Relaxed point defects in SiC (P3m1)

Each is one defect in a periodic cell, named by the atoms that it adds and removes. Nearby atoms may have rearranged, and its site needn't be the most stable one. Unless it was free, the lattice is the bulk crystal's, which may come from another functional.

One C vacancy (C89Si90, charge +2), relaxed in r2SCAN:
179
Lattice="9.2341 0 0 4.6171 7.997 0 0 0 25.182" pbc="T T T"
Si 0 0 0.006
Si 3.078 -0.001 0.007
Si 6.156 0 0.006
Si 4.617 2.666 0.007
Si 7.695 2.666 0.007
Si 10.772 2.666 0.007
Si 6.156 5.332 0.007
Si 9.234 5.332 0.007
Si 12.311 5.332 0.007
C 0.002 0.003 1.885
C 3.081 0.003 1.886
C 6.158 0.003 1.886
C 1.542 2.668 1.887
C 4.619 2.668 1.887
C 7.697 2.668 1.886
C 3.08 5.333 1.886
C 6.158 5.333 1.886
C 9.236 5.334 1.887
Si 3.083 1.782 2.52
Si 6.16 1.782 2.519
Si 9.238 1.782 2.518
Si 4.621 4.447 2.519
Si 7.699 4.447 2.519
Si 10.777 4.448 2.519
Si 6.161 7.113 2.518
Si 9.239 7.113 2.519
Si 12.316 7.113 2.518
C 3.085 1.784 4.412
C 6.162 1.784 4.412
C 9.241 1.784 4.41
C 4.624 4.449 4.412
C 7.702 4.449 4.411
C 10.78 4.449 4.412
C 6.163 7.115 4.41
C 9.241 7.115 4.411
C 12.319 7.115 4.41
Si 0.004 0.004 5.028
Si 3.081 0.003 5.029
Si 6.16 0.004 5.029
Si 1.542 2.669 5.03
Si 4.621 2.669 5.03
Si 7.699 2.669 5.029
Si 3.082 5.335 5.029
Si 6.16 5.335 5.029
Si 9.238 5.335 5.03
C 0.001 0.001 6.921
C 3.079 0.001 6.922
C 6.156 0.001 6.922
C 1.54 2.667 6.922
C 4.618 2.667 6.924
C 7.696 2.667 6.922
C 3.079 5.332 6.922
C 6.157 5.332 6.922
C 9.235 5.333 6.922
Si 1.538 0.888 7.541
Si 4.615 0.887 7.543
Si 7.693 0.888 7.541
Si 3.076 3.553 7.543
Si 6.155 3.553 7.543
Si 9.232 3.553 7.542
Si 4.615 6.219 7.541
Si 7.693 6.219 7.542
Si 10.771 6.219 7.542
C 1.535 0.885 9.447
C 4.612 0.885 9.449
C 7.689 0.886 9.447
C 3.073 3.55 9.449
C 6.151 3.55 9.448
C 9.229 3.551 9.447
C 4.612 6.216 9.447
C 7.69 6.216 9.447
C 10.768 6.216 9.447
Si 9.232 0 10.043
Si 4.615 2.665 10.055
Si 7.693 2.666 10.051
Si 10.77 2.665 10.052
Si 6.155 5.33 10.051
Si 9.232 5.331 10.055
Si 12.309 5.33 10.051
Si 7.693 7.995 10.052
Si 10.771 7.995 10.051
C 0.001 0.001 11.956
C 3.08 0.002 11.96
C 6.155 0.003 11.959
C 1.541 2.668 11.96
C 4.617 2.667 11.957
C 7.693 2.669 11.959
C 3.079 5.331 11.959
C 6.157 5.33 11.959
C 9.235 5.333 11.96
Si 9.236 1.788 12.547
Si 6.164 7.108 12.548
Si 12.31 7.109 12.547
Si 3.083 1.782 12.574
Si 6.156 1.783 12.573
Si 4.62 4.443 12.573
Si 7.7 4.448 12.575
Si 10.774 4.448 12.575
Si 9.238 7.109 12.575
C 3.084 1.784 14.484
C 6.162 1.785 14.483
C 9.239 1.796 14.491
C 4.624 4.448 14.483
C 7.702 4.451 14.487
C 10.78 4.451 14.485
C 6.171 7.109 14.492
C 9.241 7.114 14.485
C 12.313 7.112 14.49
Si 0.007 0.007 14.899
Si 3.093 0.011 15.091
Si 6.151 0.012 15.087
Si 1.554 2.676 15.092
Si 4.621 2.67 15.095
Si 7.687 2.676 15.096
Si 3.085 5.325 15.089
Si 6.158 5.322 15.095
Si 9.238 5.336 15.105
C 4.621 2.67 16.994
C 7.703 2.668 16.992
C 10.761 2.671 16.988
C 6.161 5.339 16.992
C 9.235 5.333 16.999
C 12.308 5.348 16.986
C 7.691 7.984 16.987
C 10.784 7.985 16.985
Si 4.615 0.908 17.647
Si 3.091 3.545 17.646
Si 6.149 3.55 17.641
Si 9.23 3.565 17.642
Si 7.702 6.211 17.642
Si 10.762 6.214 17.642
Si 1.628 0.941 17.674
Si 7.592 0.951 17.68
Si 4.619 6.096 17.682
C 1.527 0.882 19.518
C 4.615 0.886 19.516
C 7.705 0.881 19.518
C 3.075 3.554 19.515
C 6.156 3.554 19.512
C 9.232 3.554 19.514
C 4.615 6.233 19.517
C 7.694 6.218 19.515
C 10.771 6.218 19.514
Si 3.083 1.779 20.169
Si 6.141 1.782 20.168
Si 9.231 1.787 20.17
Si 4.614 4.425 20.168
Si 7.694 4.441 20.166
Si 10.765 4.441 20.165
Si 6.164 7.1 20.169
Si 9.23 7.101 20.165
Si 12.297 7.099 20.168
C 3.069 1.77 22.042
C 6.151 1.77 22.042
C 9.227 1.77 22.042
C 4.61 4.439 22.042
C 7.688 4.437 22.042
C 10.765 4.437 22.042
C 6.148 7.102 22.042
C 9.226 7.101 22.042
C 12.305 7.102 22.041
Si 1.533 0.884 22.683
Si 4.612 0.881 22.681
Si 7.692 0.884 22.683
Si 3.07 3.552 22.681
Si 6.155 3.552 22.681
Si 9.229 3.552 22.681
Si 4.613 6.218 22.682
Si 7.691 6.215 22.681
Si 10.767 6.215 22.681
C 1.537 0.887 24.556
C 4.614 0.887 24.555
C 7.692 0.887 24.555
C 3.075 3.552 24.555
C 6.153 3.552 24.555
C 9.231 3.552 24.555
C 4.614 6.217 24.555
C 7.692 6.217 24.555
C 10.77 6.217 24.555
